Relaxed structures from a DFT study of these cases:
- HfCl4 adsorbed on a full inhibitor layer of ethanol (bound by EtOH → C2H5O* + ½ H2; 5.9 per nm²) on bare Mo(110)
- the reaction HfCl4 → HfCl3* + Cl* at a full inhibitor layer of ethanol (bound by EtOH → C2H5O* + ½ H2; 5.9 per nm²) on bare Mo(110)
- the reaction [C2H5O]* + HfCl4 → Cl* + [C2H5O]HfCl3 at a full inhibitor layer of ethanol (bound by EtOH → C2H5O* + ½ H2; 5.9 per nm²) on bare Mo(110)
- HfCl4 adsorbed on a full inhibitor layer of ethanol (bound by EtOH → C2H5O* + ½ H2; 5.9 per nm²), less one molecule per cell, on bare Mo(110)
- the reaction [C2H5O]* + HfCl4 → Cl* + [C2H5O]HfCl3 at a full inhibitor layer of ethanol (bound by EtOH → C2H5O* + ½ H2; 5.9 per nm²), less one molecule per cell, on bare Mo(110)
- the reaction HfCl4 → HfCl3* + Cl* at a full inhibitor layer of ethanol (bound by EtOH → C2H5O* + ½ H2; 5.9 per nm²), less one molecule per cell, on bare Mo(110)

They can include metastable forms and reference structures, such as a clean host or a free molecule. Learned potentials proposed many of the starting structures, and made any amorphous part.

A slab (C16Cl4H40HfMo88O8), relaxed in r2SCAN+rVV10 with the first 44 atoms held:
157
Lattice="12.9631 0 0 -6.1003 11.8623 0 0 0 27.5" pbc="T T F"
Mo 6.482 0 6
Mo 9.15 0.539 6
Mo 11.819 1.078 6
Mo 1.525 1.618 6
Mo 4.194 2.157 6
Mo 6.863 2.696 6
Mo 9.532 3.235 6
Mo -0.762 3.774 6
Mo 1.906 4.314 6
Mo 4.575 4.853 6
Mo 7.244 5.392 6
Mo -3.05 5.931 6
Mo -0.381 6.47 6
Mo 2.288 7.01 6
Mo 4.957 7.549 6
Mo 7.625 8.088 6
Mo -2.669 8.627 6
Mo 0 9.166 6
Mo 2.669 9.706 6
Mo 5.338 10.245 6
Mo -4.957 10.784 6
Mo -2.288 11.323 6
Mo 0 0 8.223
Mo 2.669 0.539 8.223
Mo 5.338 1.078 8.223
Mo 8.007 1.618 8.223
Mo 10.676 2.157 8.223
Mo 0.381 2.696 8.223
Mo 3.05 3.235 8.223
Mo 5.719 3.774 8.223
Mo 8.388 4.314 8.223
Mo -1.906 4.853 8.223
Mo 0.763 5.392 8.223
Mo 3.431 5.931 8.223
Mo 6.1 6.47 8.223
Mo 8.769 7.01 8.223
Mo -1.525 7.549 8.223
Mo 1.144 8.088 8.223
Mo 3.813 8.627 8.223
Mo 6.482 9.166 8.223
Mo -3.813 9.706 8.223
Mo -1.144 10.245 8.223
Mo 1.525 10.784 8.223
Mo 4.194 11.323 8.223
Mo 1.538 1.595 10.445
Mo 4.19 2.168 10.448
Mo 6.863 2.695 10.445
Mo 9.536 3.231 10.401
Mo 1.897 4.306 10.433
Mo 4.57 4.875 10.448
Mo -2.69 8.619 10.443
Mo 2.686 9.715 10.412
Mo -4.957 10.768 10.436
Mo 6.495 0 10.456
Mo 9.168 0.539 10.463
Mo 11.828 1.066 10.475
Mo -0.759 3.773 10.463
Mo 7.266 5.406 10.459
Mo 9.907 5.93 10.452
Mo -0.39 6.467 10.485
Mo 2.277 7.009 10.477
Mo 4.944 7.555 10.461
Mo 7.611 8.072 10.502
Mo 0.006 9.167 10.474
Mo 5.328 10.25 10.461
Mo -2.263 11.342 10.478
Mo 5.739 3.722 12.534
Mo 1.189 8.146 12.548
Mo 0 0.085 12.643
Mo 2.55 0.504 12.605
Mo 8.016 1.734 12.562
Mo 0.374 2.809 12.592
Mo 3.107 3.244 12.619
Mo 8.388 4.352 12.648
Mo -1.968 4.723 12.591
Mo 3.393 5.822 12.603
Mo 3.891 8.614 12.645
Mo 6.532 9.175 12.603
Mo -3.749 9.783 12.607
Mo -1.211 10.196 12.594
Mo 1.533 10.844 12.616
Mo 4.098 11.207 12.633
Mo 5.381 1.141 12.746
Mo 10.606 2.12 12.654
Mo 0.796 5.443 12.735
Mo 6.049 6.401 12.703
Mo 8.86 7.066 12.738
Mo -1.56 7.525 12.657
O 11.295 0.555 14.035
O 3.633 1.597 14.071
O -0.398 4.279 14.081
O 7.687 5.843 14.103
O 4.375 6.938 14.12
O 0.103 7.089 14.064
O 8.122 8.718 14.086
O -0.082 11.31 14.061
H -1.417 8.732 15.31
C 0.31 7.468 15.437
C 11.242 0.689 15.465
C 3.475 1.573 15.494
C -0.635 4.217 15.492
C 7.528 5.539 15.498
H 3.05 6.248 15.528
C 4.078 6.629 15.491
H 1.114 8.214 15.458
C 8.233 8.814 15.516
C 0.132 11.163 15.475
H 7.996 0.524 15.568
H -1.452 3.505 15.647
H 9.132 4.122 15.643
H 6.759 4.758 15.559
H 0.683 10.23 15.624
H -3.307 10.424 15.578
H -4.987 10.954 15.637
H 2.412 1.417 15.703
H 10.437 1.398 15.697
H 3.44 3.709 15.676
H 12.194 1.125 15.787
H -0.991 5.199 15.817
H 4.742 5.818 15.804
H -4.01 8.054 15.837
H 5.657 10.501 15.845
H 3.923 10.822 15.796
H 4.018 0.709 15.885
H 6.498 1.409 15.856
H 0.954 2.835 15.856
H 5.037 2.999 15.906
H 7.255 8.56 15.937
C 7.011 0.463 16.041
H 9.611 5.791 15.97
H 7.151 6.434 16.001
H 0.662 6.592 15.991
C -0.966 8.025 16.02
H 3.549 8.635 16.021
C -4.294 10.182 15.981
H -0.844 11.057 15.961
C 3.973 2.859 16.11
H 1.407 4.521 16.106
C 8.816 5.056 16.117
C 4.885 11.221 16.124
C 0.602 3.795 16.24
H -1.696 7.242 16.228
H 5.242 8.236 16.328
C 4.223 7.847 16.364
H -0.766 8.578 16.942
H 7.141 0.331 17.119
H -4.248 10.197 17.074
H 3.814 2.85 17.191
H 8.678 4.888 17.188
H 4.875 11.332 17.212
H 0.388 3.699 17.306
H 3.978 7.604 17.4
Cl 1.604 9.361 18.503
Cl -0.405 6.147 19.011
Cl -2.102 9.568 19.34
Hf -0.148 8.362 19.646
Cl 0.367 8.398 21.891

A slab (C16H40Mo88O8), relaxed in r2SCAN+rVV10 with the first 44 atoms held:
152
Lattice="12.9631 0 0 -6.1003 11.8623 0 0 0 25" pbc="T T F"
Mo 6.482 0 6
Mo 9.15 0.539 6
Mo 11.819 1.078 6
Mo 1.525 1.618 6
Mo 4.194 2.157 6
Mo 6.863 2.696 6
Mo 9.532 3.235 6
Mo -0.762 3.774 6
Mo 1.906 4.314 6
Mo 4.575 4.853 6
Mo 7.244 5.392 6
Mo -3.05 5.931 6
Mo -0.381 6.47 6
Mo 2.288 7.01 6
Mo 4.957 7.549 6
Mo 7.625 8.088 6
Mo -2.669 8.627 6
Mo 0 9.166 6
Mo 2.669 9.706 6
Mo 5.338 10.245 6
Mo -4.957 10.784 6
Mo -2.288 11.323 6
Mo 0 0 8.223
Mo 2.669 0.539 8.223
Mo 5.338 1.078 8.223
Mo 8.007 1.618 8.223
Mo 10.676 2.157 8.223
Mo 0.381 2.696 8.223
Mo 3.05 3.235 8.223
Mo 5.719 3.774 8.223
Mo 8.388 4.314 8.223
Mo -1.906 4.853 8.223
Mo 0.763 5.392 8.223
Mo 3.431 5.931 8.223
Mo 6.1 6.47 8.223
Mo 8.769 7.01 8.223
Mo -1.525 7.549 8.223
Mo 1.144 8.088 8.223
Mo 3.813 8.627 8.223
Mo 6.482 9.166 8.223
Mo -3.813 9.706 8.223
Mo -1.144 10.245 8.223
Mo 1.525 10.784 8.223
Mo 4.194 11.323 8.223
Mo 1.538 1.596 10.444
Mo 4.191 2.167 10.448
Mo 6.863 2.695 10.444
Mo 9.536 3.231 10.401
Mo 1.897 4.306 10.434
Mo 4.571 4.876 10.448
Mo -2.689 8.619 10.444
Mo 2.685 9.715 10.414
Mo -4.957 10.768 10.435
Mo 6.494 0 10.457
Mo 9.168 0.539 10.463
Mo 11.828 1.067 10.475
Mo -0.759 3.774 10.463
Mo 7.266 5.406 10.459
Mo 9.908 5.932 10.454
Mo -0.389 6.468 10.486
Mo 2.277 7.009 10.477
Mo 4.944 7.555 10.459
Mo 7.612 8.072 10.502
Mo 0.005 9.167 10.476
Mo 5.328 10.25 10.461
Mo -2.264 11.341 10.478
Mo 5.74 3.719 12.533
Mo 0.001 0.087 12.643
Mo 2.55 0.503 12.604
Mo 8.017 1.734 12.562
Mo 0.373 2.808 12.59
Mo 3.109 3.244 12.617
Mo 8.391 4.35 12.648
Mo -1.966 4.723 12.589
Mo 3.395 5.822 12.604
Mo 1.19 8.145 12.55
Mo 3.89 8.612 12.644
Mo 6.531 9.173 12.601
Mo -3.75 9.782 12.609
Mo -1.212 10.192 12.597
Mo 1.532 10.845 12.618
Mo 4.097 11.207 12.633
Mo 5.382 1.142 12.749
Mo 10.606 2.121 12.655
Mo 0.796 5.444 12.736
Mo 6.047 6.407 12.701
Mo 8.859 7.066 12.736
Mo -1.558 7.53 12.667
O 11.295 0.556 14.036
O 3.63 1.596 14.072
O -0.395 4.271 14.085
O 7.683 5.842 14.1
O 4.375 6.941 14.127
O 0.106 7.091 14.075
O 8.118 8.717 14.089
O -0.086 11.307 14.065
C 11.248 0.687 15.464
C 3.471 1.577 15.492
C -0.645 4.204 15.489
H 6.739 4.76 15.544
C 7.515 5.535 15.49
H 3.047 6.216 15.513
C 4.06 6.638 15.493
C 0.352 7.415 15.454
H 1.152 8.165 15.48
H -1.318 8.759 15.55
C 8.23 8.804 15.516
C 0.12 11.15 15.476
H 8.001 0.484 15.573
H -1.47 3.498 15.635
H 9.108 4.106 15.633
H 0.651 10.205 15.621
H -3.296 10.4 15.574
H 2.405 1.431 15.7
H 10.433 1.382 15.703
H 3.456 3.713 15.67
H -4.968 10.947 15.653
H 12.195 1.138 15.781
H -0.995 5.186 15.816
H 4.747 5.858 15.836
H -4.02 8.036 15.833
H 5.698 10.507 15.83
H 3.96 10.801 15.801
H 4.005 0.708 15.886
H 6.519 1.388 15.878
H 0.909 2.79 15.89
H 5.044 2.989 15.902
H 7.249 8.558 15.938
H 9.596 5.769 15.973
H 7.143 6.431 15.995
H 0.733 6.518 15.952
H 3.462 8.639 15.956
C -4.281 10.166 15.987
H -0.859 11.06 15.959
C 7.019 0.433 16.051
C 3.979 2.859 16.107
H 1.404 4.467 16.096
C 8.796 5.039 16.112
C -0.898 7.931 16.127
C 4.919 11.214 16.122
C 0.581 3.767 16.249
H -1.661 7.153 16.187
C 4.134 7.874 16.352
H 5.144 8.287 16.36
H 7.152 0.289 17.127
H -0.668 8.28 17.138
H -4.227 10.175 17.081
H 3.82 2.855 17.189
H 8.651 4.864 17.182
H 4.92 11.32 17.21
H 0.363 3.699 17.318
H 3.843 7.64 17.38

A slab (C16H40Mo88O8), relaxed in r2SCAN+rVV10 with the first 44 atoms held:
152
Lattice="12.9631 0 0 -6.1003 11.8623 0 0 0 25" pbc="T T F"
Mo 6.482 0 6
Mo 9.15 0.539 6
Mo 11.819 1.078 6
Mo 1.525 1.618 6
Mo 4.194 2.157 6
Mo 6.863 2.696 6
Mo 9.532 3.235 6
Mo -0.762 3.774 6
Mo 1.906 4.314 6
Mo 4.575 4.853 6
Mo 7.244 5.392 6
Mo -3.05 5.931 6
Mo -0.381 6.47 6
Mo 2.288 7.01 6
Mo 4.957 7.549 6
Mo 7.625 8.088 6
Mo -2.669 8.627 6
Mo 0 9.166 6
Mo 2.669 9.706 6
Mo 5.338 10.245 6
Mo -4.957 10.784 6
Mo -2.288 11.323 6
Mo 0 0 8.223
Mo 2.669 0.539 8.223
Mo 5.338 1.078 8.223
Mo 8.007 1.618 8.223
Mo 10.676 2.157 8.223
Mo 0.381 2.696 8.223
Mo 3.05 3.235 8.223
Mo 5.719 3.774 8.223
Mo 8.388 4.314 8.223
Mo -1.906 4.853 8.223
Mo 0.763 5.392 8.223
Mo 3.431 5.931 8.223
Mo 6.1 6.47 8.223
Mo 8.769 7.01 8.223
Mo -1.525 7.549 8.223
Mo 1.144 8.088 8.223
Mo 3.813 8.627 8.223
Mo 6.482 9.166 8.223
Mo -3.813 9.706 8.223
Mo -1.144 10.245 8.223
Mo 1.525 10.784 8.223
Mo 4.194 11.323 8.223
Mo 9.151 0.525 10.448
Mo 1.534 1.593 10.444
Mo 4.183 2.166 10.447
Mo 6.858 2.69 10.448
Mo 9.541 3.212 10.429
Mo 1.896 4.307 10.444
Mo 4.57 4.873 10.449
Mo 9.903 5.932 10.449
Mo 2.69 9.725 10.423
Mo 11.82 1.054 10.466
Mo -0.748 3.782 10.454
Mo 7.266 5.397 10.456
Mo -0.388 6.463 10.483
Mo 2.278 7.005 10.472
Mo 4.942 7.546 10.451
Mo 7.608 8.073 10.512
Mo -2.685 8.617 10.452
Mo 0.008 9.169 10.476
Mo 5.334 10.254 10.465
Mo -4.963 10.773 10.454
Mo -2.262 11.34 10.479
Mo 0.394 11.86 10.462
Mo 10.561 2.153 12.525
Mo 5.729 3.724 12.541
Mo 2.562 0.488 12.616
Mo 8 1.712 12.58
Mo 0.3 2.713 12.607
Mo 3.101 3.244 12.608
Mo 8.355 4.378 12.647
Mo -1.98 4.79 12.591
Mo 3.391 5.822 12.612
Mo 1.195 8.133 12.551
Mo 3.877 8.598 12.617
Mo 6.539 9.126 12.571
Mo -3.73 9.792 12.617
Mo -1.196 10.201 12.598
Mo 1.565 10.84 12.62
Mo -0.012 0.128 12.677
Mo 5.374 1.146 12.734
Mo 0.784 5.439 12.715
Mo 6.061 6.375 12.708
Mo -1.561 7.51 12.668
Mo 4.172 11.202 12.691
Mo 8.881 7.052 12.759
O -0.405 4.25 14.042
O 3.627 1.605 14.075
O 7.688 5.848 14.136
O 4.387 6.979 14.095
O 0.106 7.096 14.084
O 8.118 8.719 14.069
O -0.066 11.324 14.055
O 5.558 11.501 14.319
H 10.847 1.38 15.088
C 11.456 0.516 15.417
H 7.939 0.634 15.55
C 3.463 1.606 15.495
C -0.653 4.203 15.451
C 7.527 5.505 15.519
C 4.119 6.849 15.498
C 0.347 7.443 15.457
H 1.135 8.207 15.474
H -1.339 8.772 15.543
C 8.205 8.784 15.5
C 0.128 11.197 15.47
H -1.464 3.485 15.611
H 3.427 3.749 15.639
H 9.107 4.055 15.615
H 6.739 4.741 15.558
H 3.12 6.411 15.606
H 0.702 10.28 15.639
H -3.501 10.525 15.601
H 12.427 0.913 15.741
H 2.398 1.449 15.701
H 3.458 8.877 15.715
H -5.232 10.875 15.669
H -1.017 5.188 15.756
H -3.973 8.084 15.809
H 4.007 0.751 15.906
H 6.406 1.45 15.857
H 0.912 2.814 15.895
H 5.018 3.043 15.899
H 4.84 6.141 15.918
H 7.251 8.432 15.902
H -0.853 11.069 15.941
C 6.963 0.528 16.033
H 1.397 4.503 16.03
H 9.61 5.704 16.009
H 0.739 6.559 15.968
H 5.174 8.653 16.018
C -4.46 10.177 15.998
C 3.952 2.905 16.094
C 8.804 4.976 16.122
H 7.175 6.392 16.053
C -0.909 7.951 16.125
C 0.581 3.803 16.217
H -1.666 7.167 16.187
C 4.192 8.2 16.164
H 3.719 11.234 16.201
C 4.658 11.665 16.554
H 5.281 10.859 16.947
H 7.113 0.403 17.109
H -0.683 8.304 17.135
H -4.417 10.173 17.091
H 3.782 2.914 17.174
H 8.655 4.769 17.185
H 3.994 8.118 17.236
H 0.369 3.776 17.289
H 10.54 0.503 17.365

A slab (C16Cl4H40HfMo88O8), relaxed in r2SCAN+rVV10 with the first 44 atoms held:
157
Lattice="12.9631 0 0 -6.1003 11.8623 0 0 0 27.5" pbc="T T F"
Mo 6.482 0 6
Mo 9.15 0.539 6
Mo 11.819 1.078 6
Mo 1.525 1.618 6
Mo 4.194 2.157 6
Mo 6.863 2.696 6
Mo 9.532 3.235 6
Mo -0.762 3.774 6
Mo 1.906 4.314 6
Mo 4.575 4.853 6
Mo 7.244 5.392 6
Mo -3.05 5.931 6
Mo -0.381 6.47 6
Mo 2.288 7.01 6
Mo 4.957 7.549 6
Mo 7.625 8.088 6
Mo -2.669 8.627 6
Mo 0 9.166 6
Mo 2.669 9.706 6
Mo 5.338 10.245 6
Mo -4.957 10.784 6
Mo -2.288 11.323 6
Mo 0 0 8.223
Mo 2.669 0.539 8.223
Mo 5.338 1.078 8.223
Mo 8.007 1.618 8.223
Mo 10.676 2.157 8.223
Mo 0.381 2.696 8.223
Mo 3.05 3.235 8.223
Mo 5.719 3.774 8.223
Mo 8.388 4.314 8.223
Mo -1.906 4.853 8.223
Mo 0.763 5.392 8.223
Mo 3.431 5.931 8.223
Mo 6.1 6.47 8.223
Mo 8.769 7.01 8.223
Mo -1.525 7.549 8.223
Mo 1.144 8.088 8.223
Mo 3.813 8.627 8.223
Mo 6.482 9.166 8.223
Mo -3.813 9.706 8.223
Mo -1.144 10.245 8.223
Mo 1.525 10.784 8.223
Mo 4.194 11.323 8.223
Mo 9.159 0.531 10.422
Mo 1.54 1.601 10.447
Mo 6.851 2.689 10.44
Mo 9.52 3.209 10.423
Mo 9.897 5.922 10.439
Mo -2.671 8.63 10.44
Mo 2.662 9.697 10.433
Mo -2.277 11.322 10.411
Mo 0.39 11.851 10.447
Mo 11.828 1.075 10.46
Mo 4.186 2.167 10.465
Mo -0.765 3.767 10.466
Mo 1.88 4.29 10.478
Mo 4.579 4.875 10.468
Mo 7.253 5.383 10.483
Mo -0.38 6.469 10.492
Mo 2.273 6.986 10.483
Mo 4.966 7.555 10.479
Mo 7.622 8.072 10.506
Mo 0 9.149 10.492
Mo 5.326 10.236 10.467
Mo -4.966 10.761 10.472
Mo -2.018 4.783 12.521
Mo -0.016 0.04 12.566
Mo 2.589 0.532 12.603
Mo 5.335 1.084 12.624
Mo 8.019 1.56 12.606
Mo 10.636 2.152 12.566
Mo 3.054 3.303 12.587
Mo 8.278 4.362 12.607
Mo 3.322 5.856 12.612
Mo -1.593 7.43 12.602
Mo 3.832 8.55 12.595
Mo -3.694 9.786 12.568
Mo -1.145 10.207 12.615
Mo 1.619 10.771 12.565
Mo 4.197 11.163 12.605
Mo 0.274 2.685 12.722
Mo 5.653 3.744 12.691
Mo 6.053 6.505 12.713
Mo 8.789 7.065 12.691
Mo 1.127 8.129 12.719
Mo 0.726 5.414 12.786
Mo 6.556 9.182 12.776
O 2.036 2.108 14.026
O -0.069 7.042 14.132
O 4.382 6.975 14.074
O 0.519 9.847 14.121
O 5.783 10.94 14.149
O 7.93 5.845 14.197
O 8.251 8.825 14.175
O 0.047 4.075 14.359
H 10.933 3.858 14.53
Cl 9.311 1.706 14.869
Hf 6.788 2.133 15.008
Cl 4.743 0.732 15.061
C -1.141 4.224 15.122
H 11.866 0.799 15.229
Cl 5.473 4.144 15.187
H 9.638 6.229 15.248
H -1.308 5.276 15.327
H -2.326 9.388 15.3
H -4.534 10.532 15.274
H 1.005 11.44 15.312
C 1.807 1.952 15.447
C 0.778 10.378 15.441
C 5.945 11.6 15.42
C 8.574 6.061 15.466
C 4.207 7.047 15.5
C -0.244 7.257 15.545
C -4.462 9.455 15.452
H 2.808 9.748 15.483
H 0.729 1.959 15.585
H 2.183 0.964 15.731
H 3.448 7.805 15.684
H -0.189 8.326 15.72
H 5.928 8.287 15.696
H 6.983 11.496 15.734
H 2.261 4.007 15.828
H 3.832 6.081 15.847
H -1.265 6.961 15.802
H 8.175 6.985 15.883
H 8.768 3.986 16.023
H 1.772 6.732 16.039
C -3.102 9.166 16.04
H -0.145 10.321 16.025
H 6.205 6.586 16.109
H 7.704 9.16 16.143
C 1.939 9.743 16.145
C 5.498 7.407 16.18
H 3.983 11.348 16.245
H -1.181 2.378 16.27
C 2.456 3.03 16.273
H 0.636 5.429 16.285
H 3.529 2.884 16.351
C -1.145 3.454 16.428
C 0.764 6.502 16.372
H -2.994 8.134 16.366
C 8.428 4.932 16.454
H 1.734 8.726 16.464
C 5.011 11.103 16.491
H 5.098 10.027 16.643
H 7.411 4.811 16.82
H -2.95 9.819 16.903
H -0.262 3.692 17.022
H 10.932 3.724 17.003
H 2.168 10.34 17.031
H 5.324 7.631 17.235
H 2.035 3.013 17.283
H 9.066 5.136 17.319
Cl 7.094 1.645 17.395
H 0.667 6.787 17.423
H 5.258 11.602 17.432

A slab (C16Cl4H40HfMo88O8), relaxed in r2SCAN+rVV10 with the first 44 atoms held:
157
Lattice="12.9631 0 0 -6.1003 11.8623 0 0 0 27.5" pbc="T T F"
Mo 6.482 0 6
Mo 9.15 0.539 6
Mo 11.819 1.078 6
Mo 1.525 1.618 6
Mo 4.194 2.157 6
Mo 6.863 2.696 6
Mo 9.532 3.235 6
Mo -0.762 3.774 6
Mo 1.906 4.314 6
Mo 4.575 4.853 6
Mo 7.244 5.392 6
Mo -3.05 5.931 6
Mo -0.381 6.47 6
Mo 2.288 7.01 6
Mo 4.957 7.549 6
Mo 7.625 8.088 6
Mo -2.669 8.627 6
Mo 0 9.166 6
Mo 2.669 9.706 6
Mo 5.338 10.245 6
Mo -4.957 10.784 6
Mo -2.288 11.323 6
Mo 0 0 8.223
Mo 2.669 0.539 8.223
Mo 5.338 1.078 8.223
Mo 8.007 1.618 8.223
Mo 10.676 2.157 8.223
Mo 0.381 2.696 8.223
Mo 3.05 3.235 8.223
Mo 5.719 3.774 8.223
Mo 8.388 4.314 8.223
Mo -1.906 4.853 8.223
Mo 0.763 5.392 8.223
Mo 3.431 5.931 8.223
Mo 6.1 6.47 8.223
Mo 8.769 7.01 8.223
Mo -1.525 7.549 8.223
Mo 1.144 8.088 8.223
Mo 3.813 8.627 8.223
Mo 6.482 9.166 8.223
Mo -3.813 9.706 8.223
Mo -1.144 10.245 8.223
Mo 1.525 10.784 8.223
Mo 4.194 11.323 8.223
Mo 9.149 0.533 10.411
Mo 11.823 1.069 10.449
Mo 1.519 1.615 10.426
Mo 9.519 3.21 10.427
Mo 9.899 5.917 10.445
Mo -2.671 8.63 10.44
Mo 2.664 9.698 10.429
Mo -2.28 11.326 10.438
Mo 4.166 2.161 10.475
Mo 6.848 2.687 10.45
Mo -0.777 3.773 10.468
Mo 1.872 4.298 10.47
Mo 4.591 4.878 10.461
Mo 7.256 5.386 10.482
Mo -0.386 6.463 10.498
Mo 2.281 6.985 10.468
Mo 4.967 7.553 10.472
Mo 7.624 8.078 10.506
Mo 0.007 9.134 10.475
Mo 5.321 10.24 10.456
Mo -4.966 10.765 10.471
Mo 0.381 11.841 10.468
Mo 10.635 2.093 12.517
Mo 1.629 10.774 12.537
Mo -0.003 0.043 12.568
Mo 8.029 1.582 12.636
Mo 3.044 3.317 12.562
Mo 8.32 4.346 12.597
Mo -1.983 4.723 12.583
Mo 3.32 5.879 12.6
Mo -1.608 7.439 12.597
Mo 3.846 8.561 12.572
Mo -3.743 9.732 12.561
Mo 4.208 11.162 12.611
Mo 2.535 0.538 12.65
Mo 5.382 1.13 12.674
Mo 0.287 2.636 12.734
Mo 5.624 3.743 12.706
Mo 0.742 5.49 12.737
Mo 6.059 6.486 12.701
Mo 8.798 7.036 12.687
Mo 1.108 8.138 12.699
Mo -1.176 10.205 12.661
Mo 6.532 9.174 12.771
O 2.064 2.229 14.08
O 4.356 7.002 14.06
O -0.095 7.066 14.12
O 0.551 9.829 14.094
O -0.293 4.194 14.154
O 7.919 5.829 14.181
O 8.187 8.802 14.179
O 5.787 10.975 14.178
Cl -1.923 11.772 14.515
H 10.72 3.798 14.694
Hf 6.622 2.212 14.993
Cl 8.98 1.531 15.146
H 11.486 0.833 15.184
C -1.302 4.169 15.175
Cl 5.515 4.33 15.214
H 0.768 11.499 15.24
H 9.548 6.401 15.265
H -4.721 10.493 15.329
H -2.486 9.203 15.405
C 0.704 10.42 15.4
C 5.928 11.768 15.374
H 0.124 0.171 15.483
C 2.321 2.267 15.498
H -1.49 5.187 15.511
C 8.516 6.083 15.466
C 4.061 7.134 15.459
C -0.372 7.34 15.505
H 3.198 7.794 15.527
C -4.618 9.414 15.479
H 2.796 10.022 15.468
H 3.017 4.279 15.576
H -0.339 8.416 15.628
H 3.314 1.856 15.677
H -1.408 7.041 15.694
H 5.555 8.624 15.681
H 1.292 4.116 15.825
H 8.908 4.014 15.921
H 3.785 6.156 15.856
H 7.994 6.93 15.909
H 1.594 1.603 15.981
H -0.49 2.359 15.999
C 2.249 3.665 16.043
H -0.207 10.253 15.982
H 1.592 6.708 16.111
C -3.288 9.128 16.142
H 7.52 9.073 16.109
C 1.929 9.955 16.132
H 6.064 7 16.202
C 5.239 7.711 16.189
C -1.002 3.253 16.348
C 8.536 4.911 16.419
C 0.566 6.657 16.469
H 1.828 8.931 16.49
H 4.397 10.768 16.515
H 0.317 5.611 16.613
H -3.25 8.143 16.603
C 5.415 11.131 16.643
H 11.023 2.947 16.814
H 7.559 4.697 16.849
H -3.107 9.877 16.917
H 6.045 10.314 16.99
H 2.088 10.608 16.993
H -0.381 3.729 17.107
H 2.42 3.651 17.123
Cl 5.913 1.4 17.17
H 9.221 5.139 17.241
H 4.971 7.961 17.218
H 11.501 0.035 17.423
H 0.51 7.153 17.442
